Relaxed structures from a DFT study of these cases:
- a single Mo adatom on TiN(111), with a full layer of NH in the places of the next N
- a 2-atom Mo cluster on TiN(111), with a full layer of NH in the places of the next N
- a 3-atom Mo cluster on TiN(111), with a full layer of NH in the places of the next N
- a 4-atom Mo cluster on TiN(111), with a full layer of NH in the places of the next N
- a 5-atom Mo cluster on TiN(111), with a full layer of NH in the places of the next N
- a 6-atom Mo cluster on TiN(111), with a full layer of NH in the places of the next N

They can include metastable forms and reference structures, such as a clean host or a free molecule. Learned potentials proposed many of the starting structures, and made any amorphous part.

A slab (H12Mo3N48O12Ti48), relaxed in RPBE with the first 48 atoms held:
123
Lattice="10.3475 0 0 -5.1737 8.9612 0 0 0 28.9" pbc="T T F"
O 1.725 0 2
O 6.898 0 2
O -0.862 1.494 2
O 4.311 1.494 2
O 1.725 2.987 2
O 6.898 2.987 2
O -0.862 4.481 2
O 4.311 4.481 2
O -3.449 5.974 2
O 1.725 5.974 2
O -0.862 7.468 2
O 4.311 7.468 2
Ti 3.449 0 2.95
Ti 8.623 0 2.95
Ti 0.862 1.494 2.95
Ti 6.036 1.494 2.95
Ti -1.725 2.987 2.95
Ti 3.449 2.987 2.95
Ti 0.862 4.481 2.95
Ti 6.036 4.481 2.95
Ti -1.725 5.974 2.95
Ti 3.449 5.974 2.95
Ti -4.312 7.468 2.95
Ti 0.862 7.468 2.95
N 0 0 4.17
N 5.174 0 4.17
N 2.587 1.494 4.17
N 7.761 1.494 4.17
N 0 2.987 4.17
N 5.174 2.987 4.17
N -2.587 4.481 4.17
N 2.587 4.481 4.17
N 0 5.974 4.17
N 5.174 5.974 4.17
N -2.587 7.468 4.17
N 2.587 7.468 4.17
Ti 1.725 0 5.389
Ti 6.898 0 5.389
Ti -0.862 1.494 5.389
Ti 4.311 1.494 5.389
Ti 1.725 2.987 5.389
Ti 6.898 2.987 5.389
Ti -0.862 4.481 5.389
Ti 4.311 4.481 5.389
Ti -3.449 5.974 5.389
Ti 1.725 5.974 5.389
Ti -0.862 7.468 5.389
Ti 4.311 7.468 5.389
N 3.451 0.002 6.644
N 8.621 0.001 6.646
N 0.86 1.494 6.637
N 3.451 2.986 6.644
N 8.621 2.987 6.646
N 0.863 4.492 6.642
N -1.72 5.972 6.649
N 3.454 5.977 6.649
N 6.037 7.457 6.642
N 6.038 1.494 6.659
N 6.041 4.468 6.653
N 0.867 7.481 6.653
Ti 5.165 0.01 7.931
Ti 2.578 1.494 7.86
Ti 7.766 1.494 7.901
Ti 0.008 2.995 7.878
Ti 5.165 2.978 7.931
Ti -2.579 4.485 7.902
Ti 2.591 4.49 7.869
Ti 5.183 5.95 7.903
Ti 0.009 5.999 7.903
Ti -2.582 7.459 7.869
Ti 2.594 7.464 7.902
Ti -5.165 8.953 7.878
N -0.852 1.494 9.104
N 4.297 1.494 9.117
N 1.729 3.011 9.108
N -0.859 4.502 9.115
N 4.314 4.468 9.119
N 6.895 5.927 9.135
N 1.721 6.022 9.135
N 4.314 7.447 9.115
N -0.86 7.48 9.119
N -3.445 8.937 9.109
N 6.899 0.011 9.156
N 6.899 2.977 9.156
Ti 3.404 0.004 10.29
Ti 0.849 1.494 10.299
Ti 3.404 2.984 10.29
Ti 0.867 4.513 10.302
Ti 6.04 7.436 10.302
Ti -1.665 2.992 10.369
Ti -1.724 5.968 10.351
Ti 3.45 5.98 10.351
Ti 3.509 8.956 10.37
Ti 6.061 1.494 10.455
Ti 6.054 4.421 10.457
Ti 0.88 7.528 10.457
N 7.889 1.494 11.456
N 0.021 3.001 11.46
N -2.517 4.492 11.483
N 2.657 7.456 11.483
N -5.153 8.947 11.46
N 2.523 1.494 11.607
N 2.503 4.468 11.651
N 5.169 5.926 11.68
N -0.005 6.023 11.68
N -2.671 7.481 11.651
N 5.689 0.065 12.066
N 5.689 2.922 12.066
H 0.07 0.033 12.481
H 1.977 1.494 12.498
Mo 4.251 1.494 12.544
H 7.993 1.494 12.472
H 0.069 2.955 12.481
Mo 4.234 4.251 12.518
H -2.447 4.525 12.502
H 0.147 5.383 12.47
H 5.321 6.566 12.47
H 2.727 7.424 12.502
Mo -0.94 7.698 12.518
H 1.996 4.454 12.57
H -3.177 7.495 12.57
H 6.51 0.023 12.697
H 6.51 2.965 12.697

A slab (H12Mo3N48O12Ti48), relaxed in PBEsol with the first 48 atoms held:
123
Lattice="10.3475 0 0 -5.1737 8.9612 0 0 0 28.9" pbc="T T F"
O 1.725 0 2
O 6.898 0 2
O -0.862 1.494 2
O 4.311 1.494 2
O 1.725 2.987 2
O 6.898 2.987 2
O -0.862 4.481 2
O 4.311 4.481 2
O -3.449 5.974 2
O 1.725 5.974 2
O -0.862 7.468 2
O 4.311 7.468 2
Ti 3.449 0 2.95
Ti 8.623 0 2.95
Ti 0.862 1.494 2.95
Ti 6.036 1.494 2.95
Ti -1.725 2.987 2.95
Ti 3.449 2.987 2.95
Ti 0.862 4.481 2.95
Ti 6.036 4.481 2.95
Ti -1.725 5.974 2.95
Ti 3.449 5.974 2.95
Ti -4.312 7.468 2.95
Ti 0.862 7.468 2.95
N 0 0 4.17
N 5.174 0 4.17
N 2.587 1.494 4.17
N 7.761 1.494 4.17
N 0 2.987 4.17
N 5.174 2.987 4.17
N -2.587 4.481 4.17
N 2.587 4.481 4.17
N 0 5.974 4.17
N 5.174 5.974 4.17
N -2.587 7.468 4.17
N 2.587 7.468 4.17
Ti 1.725 0 5.389
Ti 6.898 0 5.389
Ti -0.862 1.494 5.389
Ti 4.311 1.494 5.389
Ti 1.725 2.987 5.389
Ti 6.898 2.987 5.389
Ti -0.862 4.481 5.389
Ti 4.311 4.481 5.389
Ti -3.449 5.974 5.389
Ti 1.725 5.974 5.389
Ti -0.862 7.468 5.389
Ti 4.311 7.468 5.389
N 3.452 0 6.596
N 8.623 0 6.601
N 0.859 1.494 6.593
N 6.039 1.494 6.612
N -1.724 2.987 6.601
N 3.452 2.987 6.597
N 0.862 4.491 6.598
N 6.042 4.469 6.607
N -1.719 5.971 6.603
N 3.454 5.978 6.603
N 0.868 7.48 6.607
N 6.036 7.458 6.598
Ti 5.168 0.01 7.85
Ti 2.578 1.494 7.781
Ti 7.77 1.494 7.819
Ti 0.008 2.994 7.806
Ti 5.168 2.978 7.85
Ti -2.578 4.482 7.824
Ti 2.59 4.495 7.793
Ti 0.007 5.997 7.825
Ti 5.181 5.951 7.825
Ti -2.583 7.454 7.793
Ti 2.595 7.467 7.824
Ti -5.166 8.954 7.806
N 6.907 0.009 9.043
N -0.852 1.494 9.005
N 4.3 1.494 9.001
N 1.723 3.012 9.001
N 6.907 2.978 9.043
N -0.859 4.499 9.014
N 4.314 4.47 9.003
N 6.896 5.928 9.027
N 1.722 6.02 9.027
N 4.315 7.45 9.014
N -0.86 7.479 9.003
N -3.451 8.937 9.001
Ti 3.398 0.006 10.138
Ti 3.398 2.982 10.138
Ti 0.853 1.494 10.172
Ti -1.665 2.991 10.239
Ti 0.868 4.511 10.175
Ti -1.724 5.967 10.216
Ti 3.449 5.981 10.216
Ti 6.041 7.438 10.175
Ti 3.509 8.957 10.24
Ti 6.074 1.494 10.285
Ti 6.063 4.433 10.297
Ti 0.889 7.515 10.297
N 7.873 1.494 11.304
N 0.027 3.002 11.309
N -2.526 4.488 11.327
N 2.647 7.461 11.327
N -5.147 8.947 11.309
N 2.53 1.494 11.422
N 2.513 4.463 11.459
N 5.169 5.925 11.498
N -0.005 6.024 11.498
N -2.66 7.485 11.459
N 5.671 0.073 11.834
N 5.671 2.914 11.834
H 0.08 0.039 12.333
H 2.01 1.494 12.339
Mo 4.255 1.494 12.324
H 7.957 1.494 12.327
H 0.079 2.948 12.333
Mo 4.25 4.247 12.292
H -2.468 4.543 12.349
H 0.172 5.378 12.286
H 5.346 6.571 12.286
H 2.705 7.405 12.349
Mo -0.923 7.701 12.292
H 6.518 0.026 12.441
H 6.518 2.961 12.441
H 2.029 4.374 12.395
H -3.145 7.574 12.395

A slab (H12Mo3N48O12Ti48, net moment 0.9 μB), relaxed in RPBE with the first 48 atoms held:
123
Lattice="10.3475 0 0 -5.1737 8.9612 0 0 0 28.9" pbc="T T F"
O 1.725 0 2
O 6.898 0 2
O -0.862 1.494 2
O 4.311 1.494 2
O 1.725 2.987 2
O 6.898 2.987 2
O -0.862 4.481 2
O 4.311 4.481 2
O -3.449 5.974 2
O 1.725 5.974 2
O -0.862 7.468 2
O 4.311 7.468 2
Ti 3.449 0 2.95
Ti 8.623 0 2.95
Ti 0.862 1.494 2.95
Ti 6.036 1.494 2.95
Ti -1.725 2.987 2.95
Ti 3.449 2.987 2.95
Ti 0.862 4.481 2.95
Ti 6.036 4.481 2.95
Ti -1.725 5.974 2.95
Ti 3.449 5.974 2.95
Ti -4.312 7.468 2.95
Ti 0.862 7.468 2.95
N 0 0 4.17
N 5.174 0 4.17
N 2.587 1.494 4.17
N 7.761 1.494 4.17
N 0 2.987 4.17
N 5.174 2.987 4.17
N -2.587 4.481 4.17
N 2.587 4.481 4.17
N 0 5.974 4.17
N 5.174 5.974 4.17
N -2.587 7.468 4.17
N 2.587 7.468 4.17
Ti 1.725 0 5.389
Ti 6.898 0 5.389
Ti -0.862 1.494 5.389
Ti 4.311 1.494 5.389
Ti 1.725 2.987 5.389
Ti 6.898 2.987 5.389
Ti -0.862 4.481 5.389
Ti 4.311 4.481 5.389
Ti -3.449 5.974 5.389
Ti 1.725 5.974 5.389
Ti -0.862 7.468 5.389
Ti 4.311 7.468 5.389
N 0.86 1.494 6.636
N 3.45 2.994 6.639
N 0.862 4.478 6.64
N 6.035 4.483 6.645
N -1.726 5.96 6.643
N 3.448 5.989 6.643
N -4.312 7.471 6.64
N 0.861 7.466 6.645
N -1.724 8.955 6.639
N 8.622 0.008 6.65
N 6.035 1.494 6.651
N 8.622 2.979 6.65
Ti 0.007 0.008 7.893
Ti 2.588 1.494 7.859
Ti 7.745 1.494 7.926
Ti 0.007 2.98 7.893
Ti 5.174 2.999 7.888
Ti 2.588 4.5 7.886
Ti 7.75 4.452 7.91
Ti -0.001 5.971 7.89
Ti 5.173 5.978 7.89
Ti -2.586 7.449 7.886
Ti 2.577 7.496 7.91
Ti 0 8.95 7.888
N 1.736 -0.001 9.106
N 6.884 0.007 9.147
N 4.325 1.494 9.121
N 9.481 1.494 9.135
N 1.736 2.988 9.106
N 6.884 2.98 9.147
N -0.87 4.464 9.126
N 4.311 4.5 9.117
N 1.722 5.983 9.115
N 6.895 5.965 9.115
N -0.862 7.449 9.117
N 4.304 7.484 9.126
Ti 3.407 2.997 10.313
Ti -1.716 5.976 10.345
Ti 3.458 5.973 10.345
Ti -1.766 8.951 10.313
Ti 8.664 0.009 10.387
Ti 0.886 1.494 10.363
Ti 5.982 1.494 10.357
Ti -1.683 2.978 10.387
Ti 0.867 4.485 10.355
Ti 6.014 4.53 10.353
Ti 0.84 7.419 10.353
Ti -4.307 7.463 10.355
N 2.595 1.494 11.455
N 0.073 3.009 11.465
N 2.591 4.49 11.467
N -0.005 5.955 11.479
N 5.168 5.994 11.479
N -2.583 7.459 11.467
N -5.101 8.94 11.465
N 5.115 3.03 11.615
N -0.059 8.919 11.615
N 7.762 4.471 11.658
N 2.589 7.478 11.658
N 8.268 1.494 11.969
H 4.408 3.092 12.362
H -2.312 5.109 12.417
H 2.862 6.84 12.417
H -0.766 8.856 12.363
H 2.569 1.494 12.476
H 0.098 3.06 12.484
H 2.531 4.46 12.487
H 0.013 5.959 12.499
H 5.187 5.989 12.499
H -2.643 7.488 12.487
H -5.076 8.889 12.484
Mo 6.832 0.172 12.631
H 9.078 1.494 12.608
Mo 6.832 2.816 12.63
Mo 6.494 1.494 14.526

A slab (H12Mo3N48O12Ti48, net moment 0.9 μB), relaxed in PBEsol with the first 48 atoms held:
123
Lattice="10.3475 0 0 -5.1737 8.9612 0 0 0 28.9" pbc="T T F"
O 1.725 0 2
O 6.898 0 2
O -0.862 1.494 2
O 4.311 1.494 2
O 1.725 2.987 2
O 6.898 2.987 2
O -0.862 4.481 2
O 4.311 4.481 2
O -3.449 5.974 2
O 1.725 5.974 2
O -0.862 7.468 2
O 4.311 7.468 2
Ti 3.449 0 2.95
Ti 8.623 0 2.95
Ti 0.862 1.494 2.95
Ti 6.036 1.494 2.95
Ti -1.725 2.987 2.95
Ti 3.449 2.987 2.95
Ti 0.862 4.481 2.95
Ti 6.036 4.481 2.95
Ti -1.725 5.974 2.95
Ti 3.449 5.974 2.95
Ti -4.312 7.468 2.95
Ti 0.862 7.468 2.95
N 0 0 4.17
N 5.174 0 4.17
N 2.587 1.494 4.17
N 7.761 1.494 4.17
N 0 2.987 4.17
N 5.174 2.987 4.17
N -2.587 4.481 4.17
N 2.587 4.481 4.17
N 0 5.974 4.17
N 5.174 5.974 4.17
N -2.587 7.468 4.17
N 2.587 7.468 4.17
Ti 1.725 0 5.389
Ti 6.898 0 5.389
Ti -0.862 1.494 5.389
Ti 4.311 1.494 5.389
Ti 1.725 2.987 5.389
Ti 6.898 2.987 5.389
Ti -0.862 4.481 5.389
Ti 4.311 4.481 5.389
Ti -3.449 5.974 5.389
Ti 1.725 5.974 5.389
Ti -0.862 7.468 5.389
Ti 4.311 7.468 5.389
N 8.622 0.007 6.604
N 0.861 1.494 6.592
N 6.035 1.494 6.605
N 3.449 2.994 6.596
N 8.622 2.98 6.604
N 0.863 4.479 6.595
N 6.035 4.485 6.6
N -1.725 5.962 6.598
N 3.448 5.986 6.598
N -4.311 7.47 6.595
N 0.861 7.464 6.6
N -1.725 8.955 6.596
Ti 0.009 0.006 7.814
Ti 2.589 1.494 7.79
Ti 7.745 1.494 7.844
Ti 0.009 2.981 7.814
Ti 5.174 3.001 7.808
Ti 2.588 4.499 7.814
Ti 7.75 4.457 7.832
Ti -0.002 5.969 7.82
Ti 5.172 5.98 7.82
Ti -2.585 7.45 7.814
Ti 2.576 7.492 7.832
Ti 0 8.948 7.808
N 6.885 0.006 9.038
N -0.859 1.494 9.019
N 4.321 1.494 9.014
N 1.736 2.989 9.005
N 6.885 2.982 9.038
N -0.865 4.47 9.018
N 4.309 4.5 9.012
N 1.723 5.981 9.012
N 6.896 5.968 9.012
N -0.865 7.449 9.012
N 4.309 7.479 9.018
N -3.438 8.96 9.005
Ti 0.886 1.494 10.23
Ti 5.976 1.494 10.207
Ti -1.672 2.99 10.223
Ti 3.41 2.999 10.187
Ti 0.868 4.485 10.224
Ti 6.009 4.534 10.214
Ti -1.719 5.973 10.215
Ti 3.454 5.976 10.215
Ti 0.835 7.414 10.214
Ti -4.305 7.464 10.224
Ti -1.764 8.95 10.187
Ti 3.502 8.958 10.224
N 2.596 1.494 11.3
N 0.061 3.003 11.308
N 2.59 4.49 11.314
N -0.007 5.955 11.322
N 5.167 5.993 11.322
N -2.584 7.459 11.314
N -5.113 8.946 11.308
N 5.11 3.027 11.433
N -0.064 8.922 11.433
N 7.763 4.466 11.481
N 2.59 7.483 11.481
N 8.238 1.494 11.72
H 4.412 3.063 12.201
H -2.295 5.107 12.241
H 2.879 6.844 12.242
H -0.762 8.885 12.201
H 2.561 1.493 12.324
H 9.069 1.494 12.343
H 0.062 3.062 12.331
H 2.531 4.456 12.337
H 0.019 5.976 12.346
H 5.192 5.973 12.346
H -2.643 7.492 12.337
H -5.111 8.887 12.331
Mo 6.836 0.175 12.401
Mo 6.837 2.813 12.4
Mo 6.54 1.494 14.264

A slab (H12Mo4N48O12Ti48, net moment 0.7 μB), relaxed in r2SCAN+rVV10 with the first 48 atoms held:
124
Lattice="10.3475 0 0 -5.1737 8.9612 0 0 0 28.9" pbc="T T F"
O 1.725 0 2
O 6.898 0 2
O -0.862 1.494 2
O 4.311 1.494 2
O 1.725 2.987 2
O 6.898 2.987 2
O -0.862 4.481 2
O 4.311 4.481 2
O -3.449 5.974 2
O 1.725 5.974 2
O -0.862 7.468 2
O 4.311 7.468 2
Ti 3.449 0 2.95
Ti 8.623 0 2.95
Ti 0.862 1.494 2.95
Ti 6.036 1.494 2.95
Ti -1.725 2.987 2.95
Ti 3.449 2.987 2.95
Ti 0.862 4.481 2.95
Ti 6.036 4.481 2.95
Ti -1.725 5.974 2.95
Ti 3.449 5.974 2.95
Ti -4.312 7.468 2.95
Ti 0.862 7.468 2.95
N 0 0 4.17
N 5.174 0 4.17
N 2.587 1.494 4.17
N 7.761 1.494 4.17
N 0 2.987 4.17
N 5.174 2.987 4.17
N -2.587 4.481 4.17
N 2.587 4.481 4.17
N 0 5.974 4.17
N 5.174 5.974 4.17
N -2.587 7.468 4.17
N 2.587 7.468 4.17
Ti 1.725 0 5.389
Ti 6.898 0 5.389
Ti -0.862 1.494 5.389
Ti 4.311 1.494 5.389
Ti 1.725 2.987 5.389
Ti 6.898 2.987 5.389
Ti -0.862 4.481 5.389
Ti 4.311 4.481 5.389
Ti -3.449 5.974 5.389
Ti 1.725 5.974 5.389
Ti -0.862 7.468 5.389
Ti 4.311 7.468 5.389
N 8.627 0.004 6.61
N 0.855 1.495 6.615
N 6.038 1.494 6.601
N -1.724 2.994 6.608
N 3.447 2.981 6.611
N 0.86 4.483 6.61
N 6.034 4.479 6.615
N -1.727 5.978 6.616
N 3.455 5.97 6.615
N 0.865 7.466 6.604
N 6.035 7.467 6.622
N -1.728 8.955 6.614
Ti 2.57 1.48 7.834
Ti 7.758 1.511 7.828
Ti -0.005 2.994 7.844
Ti 5.161 2.972 7.842
Ti -2.591 4.494 7.843
Ti 2.585 4.471 7.823
Ti 0.006 5.989 7.844
Ti 2.592 7.466 7.814
Ti 0.01 8.958 7.819
Ti 0.003 0.001 7.859
Ti 5.181 5.964 7.851
Ti -2.594 7.46 7.87
N -0.866 1.503 9.041
N 4.306 1.5 9.026
N 1.716 2.984 9.045
N 6.895 2.991 9.037
N -0.866 4.481 9.049
N 1.721 5.968 9.034
N -0.861 7.47 9.05
N 1.736 8.959 9.031
N 4.317 4.47 9.056
N -3.453 5.991 9.103
N 4.336 7.465 9.075
N -3.464 8.947 9.081
Ti 3.507 0.057 10.177
Ti 6.043 1.5 10.245
Ti 8.617 2.943 10.237
Ti 3.386 5.991 10.235
Ti 3.407 8.958 10.237
Ti 0.829 1.516 10.282
Ti 3.439 2.993 10.259
Ti 6.088 4.431 10.261
Ti 0.854 4.47 10.275
Ti -1.701 5.923 10.266
Ti -4.318 7.483 10.331
Ti 0.863 7.464 10.265
N 2.568 7.471 11.35
N 5.208 0.009 11.358
N 7.742 1.491 11.356
N -0.028 3.004 11.376
N 5.154 2.981 11.366
N 2.578 4.47 11.353
N 5.063 5.91 11.444
N 0.032 5.962 11.362
N 10.245 0.073 11.535
N 2.567 1.447 11.495
N 7.729 4.511 11.537
N -2.225 7.452 11.642
H -1.245 7.847 11.763
H 4.794 5.01 11.889
H -1.887 4.007 12.068
H 9.502 0.282 12.214
H 2.913 1.951 12.317
H 5.292 0.178 12.359
H 7.667 1.525 12.37
H 5.223 2.887 12.379
H 0.045 2.982 12.39
H 2.541 4.516 12.368
H 0.107 5.893 12.38
H 2.503 7.479 12.364
Mo -3.52 8.739 12.509
Mo 5.539 6.706 13.239
Mo 7.096 5.152 13.611
Mo -2.132 6.983 13.713

A slab (H12Mo4N48O12Ti48, net moment 0.1 μB), relaxed in r2SCAN+rVV10 with the first 48 atoms held:
124
Lattice="10.3475 0 0 -5.1737 8.9612 0 0 0 28.9" pbc="T T F"
O 1.725 0 2
O 6.898 0 2
O -0.862 1.494 2
O 4.311 1.494 2
O 1.725 2.987 2
O 6.898 2.987 2
O -0.862 4.481 2
O 4.311 4.481 2
O -3.449 5.974 2
O 1.725 5.974 2
O -0.862 7.468 2
O 4.311 7.468 2
Ti 3.449 0 2.95
Ti 8.623 0 2.95
Ti 0.862 1.494 2.95
Ti 6.036 1.494 2.95
Ti -1.725 2.987 2.95
Ti 3.449 2.987 2.95
Ti 0.862 4.481 2.95
Ti 6.036 4.481 2.95
Ti -1.725 5.974 2.95
Ti 3.449 5.974 2.95
Ti -4.312 7.468 2.95
Ti 0.862 7.468 2.95
N 0 0 4.17
N 5.174 0 4.17
N 2.587 1.494 4.17
N 7.761 1.494 4.17
N 0 2.987 4.17
N 5.174 2.987 4.17
N -2.587 4.481 4.17
N 2.587 4.481 4.17
N 0 5.974 4.17
N 5.174 5.974 4.17
N -2.587 7.468 4.17
N 2.587 7.468 4.17
Ti 1.725 0 5.389
Ti 6.898 0 5.389
Ti -0.862 1.494 5.389
Ti 4.311 1.494 5.389
Ti 1.725 2.987 5.389
Ti 6.898 2.987 5.389
Ti -0.862 4.481 5.389
Ti 4.311 4.481 5.389
Ti -3.449 5.974 5.389
Ti 1.725 5.974 5.389
Ti -0.862 7.468 5.389
Ti 4.311 7.468 5.389
N 8.629 0.004 6.609
N 0.865 1.496 6.621
N 6.037 1.488 6.616
N -1.724 2.989 6.606
N 3.442 2.978 6.619
N 0.859 4.481 6.605
N 6.03 4.474 6.611
N -1.729 5.979 6.613
N 3.446 5.971 6.608
N 0.861 7.473 6.609
N 6.035 7.465 6.619
N -1.724 8.96 6.625
Ti 7.78 1.497 7.847
Ti -0.006 3.005 7.845
Ti 5.161 2.972 7.835
Ti 2.576 4.48 7.83
Ti 7.747 4.481 7.821
Ti 0.001 5.987 7.823
Ti 5.167 5.954 7.84
Ti -2.593 7.468 7.849
Ti 2.595 7.473 7.816
Ti -5.161 8.96 7.844
Ti 5.171 0 7.865
Ti 2.584 1.47 7.881
N 6.906 0 9.031
N -0.858 1.488 9.045
N 6.899 2.987 9.034
N -0.864 4.479 9.029
N 4.312 4.477 9.035
N 1.716 5.983 9.034
N 4.323 7.468 9.038
N 4.305 1.479 9.079
N 1.726 2.979 9.054
N 6.885 5.982 9.059
N -0.881 7.495 9.082
N -3.429 8.944 9.129
Ti 0.789 1.499 10.244
Ti 3.471 3.052 10.223
Ti 6.045 4.467 10.245
Ti -1.68 5.908 10.183
Ti 3.427 5.979 10.226
Ti 0.881 7.435 10.243
Ti 3.398 8.948 10.219
Ti 6.079 1.496 10.251
Ti 8.619 2.98 10.267
Ti 0.859 4.476 10.269
Ti 6.004 7.459 10.266
Ti 3.491 0.007 10.361
N -0.002 5.963 11.346
N 7.779 1.491 11.368
N -0.02 3.002 11.376
N -2.579 4.478 11.351
N 2.576 4.501 11.371
N 5.136 5.951 11.449
N 2.588 7.458 11.354
N 5.204 2.999 11.506
N 0.138 8.939 11.55
N 10.307 0.024 11.612
N 2.417 1.704 11.613
N -2.557 7.367 11.684
H 2.146 2.685 11.873
H 9.442 0.331 12.085
H -2.158 6.475 12.052
H 0.754 8.487 12.238
H 5.602 3.446 12.339
H 4.762 5.513 12.298
Mo 4.221 1.389 12.437
H 7.727 1.543 12.383
H -0.128 3.099 12.386
H -2.536 4.406 12.367
H 2.573 4.646 12.379
H 0.049 5.932 12.363
H 2.656 7.405 12.37
Mo 6.015 7.472 12.813
Mo 1.433 0.79 13.234
Mo -2.024 8.372 13.483

A slab (H12Mo4N48O12Ti48), relaxed in r2SCAN+rVV10 with the first 48 atoms held:
124
Lattice="10.3475 0 0 -5.1737 8.9612 0 0 0 28.9" pbc="T T F"
O 1.725 0 2
O 6.898 0 2
O -0.862 1.494 2
O 4.311 1.494 2
O 1.725 2.987 2
O 6.898 2.987 2
O -0.862 4.481 2
O 4.311 4.481 2
O -3.449 5.974 2
O 1.725 5.974 2
O -0.862 7.468 2
O 4.311 7.468 2
Ti 3.449 0 2.95
Ti 8.623 0 2.95
Ti 0.862 1.494 2.95
Ti 6.036 1.494 2.95
Ti -1.725 2.987 2.95
Ti 3.449 2.987 2.95
Ti 0.862 4.481 2.95
Ti 6.036 4.481 2.95
Ti -1.725 5.974 2.95
Ti 3.449 5.974 2.95
Ti -4.312 7.468 2.95
Ti 0.862 7.468 2.95
N 0 0 4.17
N 5.174 0 4.17
N 2.587 1.494 4.17
N 7.761 1.494 4.17
N 0 2.987 4.17
N 5.174 2.987 4.17
N -2.587 4.481 4.17
N 2.587 4.481 4.17
N 0 5.974 4.17
N 5.174 5.974 4.17
N -2.587 7.468 4.17
N 2.587 7.468 4.17
Ti 1.725 0 5.389
Ti 6.898 0 5.389
Ti -0.862 1.494 5.389
Ti 4.311 1.494 5.389
Ti 1.725 2.987 5.389
Ti 6.898 2.987 5.389
Ti -0.862 4.481 5.389
Ti 4.311 4.481 5.389
Ti -3.449 5.974 5.389
Ti 1.725 5.974 5.389
Ti -0.862 7.468 5.389
Ti 4.311 7.468 5.389
N 3.453 0.006 6.615
N 0.862 1.494 6.611
N 6.029 1.494 6.615
N 3.442 2.999 6.614
N 8.616 2.975 6.614
N 0.856 4.481 6.614
N 6.036 4.481 6.611
N -1.721 5.969 6.615
N 3.453 5.98 6.615
N -4.298 7.468 6.614
N 0.862 7.468 6.621
N 3.453 8.956 6.615
Ti 2.584 1.503 7.831
Ti -0.007 2.981 7.83
Ti 5.167 2.993 7.83
Ti 7.759 4.472 7.83
Ti 5.183 5.977 7.83
Ti -5.165 8.959 7.83
Ti 5.171 0.005 7.852
Ti 7.74 1.458 7.861
Ti 2.566 4.517 7.86
Ti -0.003 5.97 7.851
Ti -2.545 7.468 7.861
Ti 2.593 7.468 7.852
N 1.734 0.005 9.039
N 4.297 1.518 9.046
N 9.485 1.484 9.039
N 1.716 2.993 9.039
N 6.89 2.982 9.039
N -0.876 4.456 9.046
N 4.311 4.491 9.039
N -3.44 5.97 9.039
N 4.34 7.468 9.046
N 1.714 5.992 9.081
N -0.841 7.468 9.081
N 1.714 8.943 9.082
Ti 3.413 0.043 10.25
Ti 8.678 0.011 10.249
Ti 6.018 1.547 10.249
Ti 0.844 4.428 10.249
Ti -1.762 5.932 10.249
Ti 3.505 5.964 10.25
Ti 0.862 7.467 10.201
Ti 0.862 1.494 10.261
Ti 3.437 3.009 10.26
Ti 8.61 2.965 10.26
Ti 6.036 4.481 10.261
Ti -4.286 7.468 10.26
N 0.039 0.007 11.358
N 2.561 1.524 11.358
N -0.013 2.95 11.357
N 5.16 3.024 11.358
N 7.735 4.451 11.358
N 5.212 5.968 11.358
N 7.759 1.491 11.524
N 2.586 4.484 11.524
N -2.584 7.468 11.524
N 5.003 0.297 11.692
N -0.17 5.68 11.691
N 2.928 7.469 11.691
H 4.597 1.002 12.339
H 8.1 2.082 12.289
H 2.927 3.892 12.288
H -0.577 4.975 12.337
H -3.267 7.468 12.289
H 3.742 7.47 12.337
H 0.051 0.096 12.371
H 2.479 1.491 12.371
H 0.057 2.897 12.371
H 5.232 3.08 12.371
H 7.654 4.486 12.371
H 5.225 5.88 12.371
Mo 1.643 6.117 12.5
Mo -0.698 7.469 12.5
Mo 1.642 8.819 12.501
Mo 0.862 7.469 14.343
